Relaxed structures from a DFT study of the asymmetric 44.4° grain boundary (1 -11 5)/(-1 -1 1) (Σ21) in CsCl-type IrAl

They can include metastable forms and reference structures, such as a clean host or a free molecule. Learned potentials proposed many of the starting structures, and made any amorphous part.

A form of the boundary (133 Al and 133 Ir atoms), relaxed in r2SCAN:
266
Lattice="7.3328 0 0.0054 3.6664 14.8176 0.0066 1.0039 1.9129 33.8124" pbc="T T T"
Al 1.833 7.409 0
Ir 6.716 1.363 0.131
Al 7.955 10.126 0.235
Ir 5.489 4.088 0.38
Al 6.734 12.849 0.483
Ir 4.275 6.802 0.618
Al 1.834 0.761 0.747
Ir 3.066 9.52 0.85
Al 7.936 3.488 1.006
Ir 9.183 12.247 1.093
Al 6.72 6.199 1.251
Ir 4.286 0.16 1.356
Al 5.514 8.909 1.482
Ir 3.046 2.882 1.611
Al 4.3 11.637 1.719
Ir 1.837 5.593 1.864
Al 10.402 14.373 1.98
Ir 7.963 8.309 2.084
Al 5.492 2.293 2.247
Ir 6.741 11.031 2.313
Al 4.282 4.988 2.509
Ir 5.523 13.769 2.57
Al 3.077 7.692 2.741
Ir 0.619 1.682 2.842
Al 9.198 10.425 2.952
Ir 6.722 4.385 3.091
Al 7.975 13.155 3.198
Ir 5.51 7.1 3.32
Al 3.066 1.1 3.479
Ir 4.304 9.815 3.551
Al 1.835 3.8 3.781
Ir 10.427 12.554 3.781
Al 7.956 6.485 3.986
Ir 5.523 0.489 4.06
Al 6.762 9.202 4.195
Ir 4.277 3.185 4.342
Al 5.544 11.925 4.432
Ir 3.076 5.888 4.589
Al 4.312 14.703 4.686
Ir 9.213 8.608 4.799
Al 6.736 2.603 4.998
Ir 7.993 11.33 4.981
Ir 6.759 14.102 5.244
Al 5.503 5.277 5.304
Al 4.313 7.984 5.519
Ir 1.862 2 5.602
Al 3.126 10.674 5.683
Al 9.21 13.536 5.847
Ir 7.949 4.698 5.85
Ir 6.753 7.397 5.995
Ir 5.559 10.086 6.218
Al 4.267 1.407 6.308
Ir 4.327 12.875 6.437
Al 3.064 4.096 6.722
Al 1.884 6.796 6.691
Ir 6.788 0.758 6.784
Al 8.062 9.387 6.977
Ir 5.514 3.42 7.07
Al 6.739 12.279 7.055
Ir 4.283 6.223 7.325
Al 5.587 14.96 7.408
Ir 9.218 11.756 7.538
Ir 3.185 8.949 7.67
Al 7.975 2.969 7.781
Ir 7.977 14.293 7.977
Ir 7.324 6.144 8.33
Al 4.431 11.041 8.293
Al 5.769 8.215 8.498
Ir 3.126 2.193 8.586
Ir 6.864 10.519 8.744
Al 10.426 13.737 8.651
Al 5.544 1.457 8.937
Ir 5.498 13.081 9.144
Al 2.42 6.138 9.156
Al 5.989 4.295 9.263
Al 9.389 10.362 9.43
Ir 0.784 0.969 9.452
Ir 8.396 8.27 10.006
Ir 1.164 3.988 10.058
Ir 4.844 6.331 10.082
Ir 8.432 12.595 10.131
Al 7.071 14.82 10.465
Al 3.631 4.007 10.643
Al 3.596 8.443 10.659
Al 7.28 6.195 10.87
Al 3.645 12.509 10.886
Al 7.045 2.171 11.114
Al 7.187 10.473 11.08
Ir 2.32 2.015 11.668
Ir 2.379 6.234 11.73
Ir 9.642 14.773 11.652
Ir 5.963 4.183 11.816
Ir 5.998 8.367 11.779
Ir 9.7 10.45 11.825
Ir 6.069 12.627 11.805
Al 4.768 14.734 12.383
Al 4.72 2.003 12.485
Al 4.815 10.486 12.495
Al 8.473 4.146 12.597
Al 4.781 6.291 12.604
Al 8.455 8.328 12.562
Al 8.483 12.639 12.61
Ir 7.228 14.753 13.445
Ir 7.211 2.024 13.532
Ir 3.567 4.134 13.451
Ir 7.26 6.238 13.501
Ir 3.563 8.372 13.466
Ir 3.584 12.602 13.46
Ir 7.24 10.477 13.552
Al 9.665 14.717 14.242
Al 2.347 2.013 14.259
Al 6.006 4.135 14.348
Al 2.358 6.249 14.3
Al 6.012 8.366 14.3
Al 6.016 12.625 14.305
Al 9.685 10.49 14.354
Ir 4.787 2.025 15.19
Ir 8.463 4.117 15.202
Ir 4.797 6.253 15.187
Ir 8.464 8.361 15.204
Ir 4.787 10.488 15.191
Ir 8.461 12.619 15.193
Ir 4.779 14.728 15.154
Al 3.57 4.12 16.024
Al 3.567 8.376 16.031
Al 3.569 12.616 16.028
Al 7.23 14.735 16.013
Al 7.235 2.01 16.085
Al 7.244 6.247 16.055
Al 7.236 10.486 16.067
Ir 2.352 2.014 16.91
Ir 6.014 4.132 16.921
Ir 2.355 6.241 16.892
Ir 6.014 8.37 16.906
Ir 9.673 10.498 16.92
Ir 6.014 12.608 16.89
Ir 9.676 14.726 16.901
Al 4.792 6.253 17.745
Al 4.793 14.729 17.726
Al 4.798 2.005 17.798
Al 8.459 4.123 17.784
Al 8.461 8.364 17.781
Al 4.784 10.492 17.756
Al 8.458 12.619 17.788
Ir 3.567 4.12 18.618
Ir 7.241 6.251 18.621
Ir 3.564 8.378 18.607
Ir 7.231 10.486 18.624
Ir 3.565 12.622 18.609
Ir 7.241 14.714 18.621
Ir 7.249 2.011 18.657
Al 6.012 4.114 19.507
Al 2.343 6.25 19.457
Al 6.016 8.373 19.511
Al 9.67 10.49 19.511
Al 6.022 12.605 19.463
Al 2.363 2.022 19.569
Al 9.681 14.726 19.552
Ir 4.788 6.262 20.259
Ir 8.465 8.367 20.345
Ir 4.768 10.501 20.31
Ir 4.817 14.716 20.279
Ir 4.8 1.986 20.366
Ir 8.444 4.138 20.351
Ir 8.461 12.605 20.36
Al 3.545 4.1 21.202
Al 3.573 8.411 21.249
Al 7.247 10.449 21.207
Al 3.555 12.593 21.214
Al 7.213 6.254 21.317
Al 7.308 14.736 21.326
Al 7.26 2.006 21.429
Ir 5.959 4.112 22.006
Ir 2.328 6.289 21.986
Ir 6.03 8.372 22.032
Ir 6.065 12.556 21.995
Ir 9.649 10.505 22.081
Ir 9.708 14.725 22.143
Ir 2.386 1.966 22.159
Al 4.841 6.267 22.731
Al 4.983 14.568 22.697
Al 8.383 4.23 22.925
Al 4.748 10.545 22.941
Al 8.432 8.296 23.152
Al 8.397 12.732 23.168
Al 4.957 1.919 23.347
Ir 3.596 4.145 23.68
Ir 7.184 10.408 23.729
Ir 3.531 12.751 23.748
Ir 3.632 8.469 23.805
Al 2.639 6.378 24.381
Ir 11.244 15.77 24.359
Al 6.039 12.444 24.549
Ir 6.53 3.658 24.667
Al 9.608 10.601 24.655
Al 6.484 15.282 24.874
Ir 5.164 6.22 25.067
Al 1.602 3.003 25.16
Ir 8.903 14.546 25.226
Al 6.259 8.525 25.313
Al 7.597 5.699 25.518
Ir 4.704 10.595 25.481
Ir 4.051 2.447 25.834
Al 4.053 13.771 26.03
Ir 8.843 7.79 26.141
Ir 2.81 4.983 26.274
Al 6.441 1.779 26.403
Ir 7.745 10.516 26.486
Ir 6.514 13.319 26.741
Al 5.289 4.46 26.756
Al 3.966 7.352 26.834
Ir 5.24 15.982 27.028
Al 10.144 9.943 27.12
Al 8.964 12.643 27.089
Ir 7.701 3.864 27.374
Al 7.761 15.332 27.503
Ir 6.469 6.653 27.593
Ir 5.275 9.342 27.817
Al 2.818 3.203 27.964
Ir 4.079 12.042 27.961
Al 8.902 6.065 28.128
Ir 10.166 14.74 28.209
Al 7.715 8.755 28.292
Al 6.525 11.462 28.507
Ir 5.269 2.637 28.567
Ir 4.035 5.41 28.83
Al 5.292 14.136 28.813
Ir 2.815 8.131 29.012
Al 7.716 2.037 29.125
Ir 8.952 10.851 29.223
Al 6.484 4.814 29.379
Ir 7.751 13.554 29.469
Al 5.266 7.537 29.616
Al 4.072 10.254 29.825
Ir 6.505 16.25 29.751
Ir 1.601 4.185 30.031
Al 10.193 12.939 30.03
Ir 7.724 6.925 30.26
Al 8.962 15.639 30.333
Ir 6.518 9.639 30.491
Al 4.053 3.585 30.613
Ir 5.306 12.354 30.72
Al 2.83 6.315 30.859
Ir 11.409 15.058 30.969
Al 8.951 9.047 31.071
Ir 6.506 2.971 31.241
Al 7.746 11.752 31.302
Ir 5.287 5.709 31.499
Al 6.536 14.446 31.564
Ir 4.065 8.43 31.727
Al 1.626 2.366 31.831
Ir 10.191 11.146 31.947
Al 7.728 5.102 32.093
Ir 8.982 13.858 32.2
Al 6.514 7.83 32.329
Ir 7.742 16.579 32.455
Al 5.308 10.541 32.56
Ir 2.845 4.492 32.718
Al 4.092 13.252 32.805
Ir 8.962 7.22 32.961
Al 10.194 15.978 33.064
Ir 7.753 9.937 33.193
Al 5.294 3.89 33.328
Ir 6.539 12.651 33.432
Al 4.073 6.614 33.577
Ir 5.312 15.376 33.68

A form of the boundary (124 Al and 124 Ir atoms), relaxed in r2SCAN:
248
Lattice="7.3328 0 -0.0044 3.6664 14.8176 0.0001 2.118 -3.2091 31.62" pbc="T T T"
Ir 1.833 7.409 0
Al 6.734 1.356 0.122
Ir 7.939 10.138 0.279
Al 5.522 4.075 0.353
Ir 6.717 12.852 0.49
Al 4.282 6.805 0.606
Ir 1.839 0.753 0.726
Al 3.047 9.537 0.888
Ir 7.971 3.472 0.977
Al 9.163 12.255 1.145
Ir 6.74 6.2 1.223
Al 4.297 0.146 1.368
Ir 5.493 8.926 1.474
Al 3.073 2.865 1.612
Ir 4.26 11.652 1.718
Al 1.854 5.598 1.842
Ir 10.402 14.364 1.984
Al 7.954 8.322 2.127
Ir 5.539 2.27 2.21
Ir 4.299 4.987 2.413
Al 6.712 11.05 2.379
Al 5.526 13.757 2.599
Ir 3.069 7.716 2.706
Al 7.987 1.652 2.866
Ir 9.177 10.455 2.995
Al 6.768 4.388 3.072
Ir 7.959 13.16 3.214
Al 5.529 7.104 3.321
Ir 3.111 1.049 3.418
Al 4.275 9.868 3.635
Ir 1.872 3.799 3.673
Ir 7.979 6.487 3.933
Al 10.413 12.577 3.943
Al 5.547 0.438 4.124
Ir 6.731 9.225 4.157
Al 4.318 3.202 4.307
Ir 5.527 11.953 4.414
Al 3.116 5.865 4.562
Ir 0.698 -0.149 4.656
Al 9.194 8.626 4.842
Ir 6.79 2.613 4.909
Ir 5.564 5.282 5.139
Al 7.88 11.363 5.163
Ir 4.329 8.024 5.366
Al 1.914 2.004 5.495
Al 6.739 13.918 5.52
Ir 10.348 10.782 5.75
Al 7.928 4.694 6.033
Al 6.737 7.36 6.015
Ir 9.15 13.457 5.983
Ir 4.356 1.438 6.082
Ir 3.123 4.062 6.415
Al 5.476 10.384 6.382
Ir 9.244 6.724 6.578
Al 6.873 0.751 6.66
Ir 7.903 9.456 6.857
Al 5.579 3.465 7.131
Al 4.53 6.099 7.255
Ir 2.107 0.39 7.364
Al 3.025 8.905 7.417
Ir 8.116 2.764 7.605
Al 8.818 11.525 7.814
Ir 5.477 8.456 7.983
Al 4.701 13.115 8.037
Al 4.713 0.199 8.148
Al 7.851 7.425 8.441
Ir 3.571 2.525 8.799
Ir 3.789 10.963 8.789
Al 2.302 4.726 8.924
Ir 7.079 4.867 8.938
Ir 7.149 13.066 8.992
Ir 7.189 0.456 9.058
Ir 3.287 7.046 9.104
Al 6.396 10.565 9.118
Al 5.968 2.642 9.679
Al 2.325 0.497 9.813
Al 9.685 13.154 9.772
Al 5.758 6.812 9.851
Al 9.489 9.109 9.887
Ir 8.42 2.669 10.567
Ir 4.629 4.729 10.638
Ir 4.758 0.513 10.683
Ir 4.694 8.995 10.686
Ir 8.369 11.11 10.689
Ir 4.744 13.181 10.692
Ir 8.313 6.881 10.757
Al 3.481 2.642 11.389
Al 7.137 4.739 11.434
Al 7.123 8.98 11.425
Al 10.855 11.099 11.432
Al 7.207 0.52 11.525
Al 7.168 13.206 11.484
Al 3.44 6.842 11.556
Ir 2.298 0.52 12.379
Ir 5.947 2.637 12.351
Ir 9.58 4.732 12.388
Ir 5.901 6.861 12.415
Ir 9.585 9.001 12.431
Ir 5.939 11.1 12.39
Ir 9.623 13.223 12.395
Al 4.74 0.517 13.22
Al 8.388 2.641 13.161
Al 4.691 4.742 13.171
Al 4.709 8.992 13.215
Al 8.371 11.105 13.216
Al 4.726 13.206 13.217
Al 8.365 6.858 13.256
Ir 7.183 0.524 14.104
Ir 3.512 2.615 14.075
Ir 7.141 4.744 14.085
Ir 3.481 6.874 14.123
Ir 7.149 8.974 14.108
Ir 10.814 11.103 14.101
Ir 7.165 13.226 14.098
Al 5.945 2.634 14.934
Al 9.601 4.742 14.91
Al 5.928 11.093 14.92
Al 9.611 13.217 14.948
Al 2.282 0.52 14.953
Al 5.932 6.866 14.965
Al 9.595 8.984 14.977
Ir 8.382 -1.602 15.807
Ir 4.734 0.508 15.812
Ir 8.392 2.632 15.794
Ir 4.714 4.752 15.79
Ir 8.384 6.862 15.832
Ir 4.707 8.981 15.828
Ir 8.364 11.106 15.81
Al 3.504 2.63 16.645
Al 3.487 -1.604 16.674
Al 7.171 0.52 16.701
Al 7.166 4.747 16.656
Al 3.498 6.872 16.712
Al 7.154 8.979 16.688
Al 10.816 11.093 16.669
Ir 5.934 -1.612 17.524
Ir 2.284 0.511 17.521
Ir 5.949 2.639 17.513
Ir 9.617 4.739 17.499
Ir 5.957 6.869 17.536
Ir 9.587 8.999 17.547
Ir 5.916 11.089 17.517
Al 8.372 -1.592 18.405
Al 4.727 0.508 18.406
Al 8.389 2.622 18.407
Al 4.733 4.755 18.366
Al 8.358 11.096 18.402
Al 8.407 6.871 18.451
Al 4.71 8.972 18.461
Ir 3.475 -1.61 19.226
Ir 7.159 0.513 19.232
Ir 3.513 2.612 19.191
Ir 7.198 4.752 19.207
Ir 3.518 6.881 19.233
Ir 10.8 11.093 19.242
Ir 7.151 8.976 19.271
Al 5.93 -1.592 20.138
Al 9.658 4.772 20.066
Al 5.891 11.093 20.097
Al 2.243 0.515 20.19
Al 5.975 2.633 20.197
Al 5.961 6.874 20.188
Al 9.617 8.971 20.233
Ir 8.355 -1.568 20.93
Ir 4.729 0.503 20.933
Ir 8.405 2.618 20.936
Ir 4.785 4.732 20.865
Ir 8.34 11.101 20.939
Ir 8.469 6.884 20.984
Ir 4.678 8.944 21.055
Al 3.609 2.504 21.734
Al 3.413 -1.541 21.849
Al 7.34 4.802 21.771
Al 10.774 11.116 21.808
Al 7.131 8.971 21.943
Al 6.702 1.048 22.503
Ir 9.811 4.567 22.518
Ir 5.95 -1.453 22.63
Ir 5.909 11.157 22.564
Ir 6.02 6.747 22.684
Al 10.796 6.887 22.697
Ir 9.31 0.651 22.833
Ir 9.528 9.089 22.823
Al 5.248 4.188 23.181
Al 8.386 11.415 23.474
Al 8.398 -1.502 23.585
Ir 7.622 3.158 23.639
Al 4.281 0.089 23.808
Ir 4.982 8.849 24.017
Al 10.074 2.709 24.205
Ir 10.991 11.223 24.258
Al 8.568 5.515 24.367
Al 7.519 8.148 24.491
Ir 5.195 2.157 24.765
Ir 3.854 4.889 25.044
Al 6.225 10.862 24.962
Al 7.622 1.23 25.24
Ir 9.975 7.552 25.207
Ir 8.743 10.175 25.54
Ir 3.948 -1.843 25.639
Al 6.362 4.253 25.606
Al 5.171 6.919 25.589
Ir 2.751 0.832 25.872
Al 6.359 -2.305 26.101
Al 11.185 9.609 26.127
Ir 8.769 3.589 26.255
Al 5.218 0.25 26.459
Ir 7.534 6.331 26.483
Ir 6.308 9 26.713
Al 3.904 2.987 26.78
Ir 12.4 11.762 26.965
Al 9.982 5.748 27.06
Ir 7.572 -0.339 27.208
Al 8.78 8.411 27.315
Ir 6.367 2.388 27.464
Al 7.551 11.176 27.498
Al 2.685 -0.964 27.679
Ir 5.119 5.127 27.689
Ir 11.226 7.814 27.949
Al 8.823 1.745 27.987
Ir 9.987 10.564 28.204
Al 7.57 4.509 28.301
Ir 5.139 -1.546 28.408
Al 6.331 7.226 28.549
Ir 3.922 1.158 28.627
Al 12.444 9.962 28.751
Ir 10.029 3.898 28.916
Al 7.572 -2.144 29.023
Al 6.386 0.563 29.243
Ir 8.799 6.626 29.209
Ir 7.559 9.344 29.412
Al 5.144 3.291 29.495
Ir 2.696 -2.75 29.637
Al 11.244 6.016 29.78
Ir 8.838 -0.039 29.904
Al 10.025 8.748 30.01
Ir 7.606 2.688 30.148
Al 8.802 11.468 30.254
Ir 6.359 5.413 30.399
Al 3.935 -0.641 30.477
Ir 5.128 8.141 30.645
Al 10.052 2.076 30.734
Ir 11.259 10.861 30.895
Al 8.816 4.809 31.015
Ir 6.381 -1.238 31.132
Ir 5.159 1.475 31.343
Al 7.576 7.539 31.269
Al 6.365 10.257 31.5
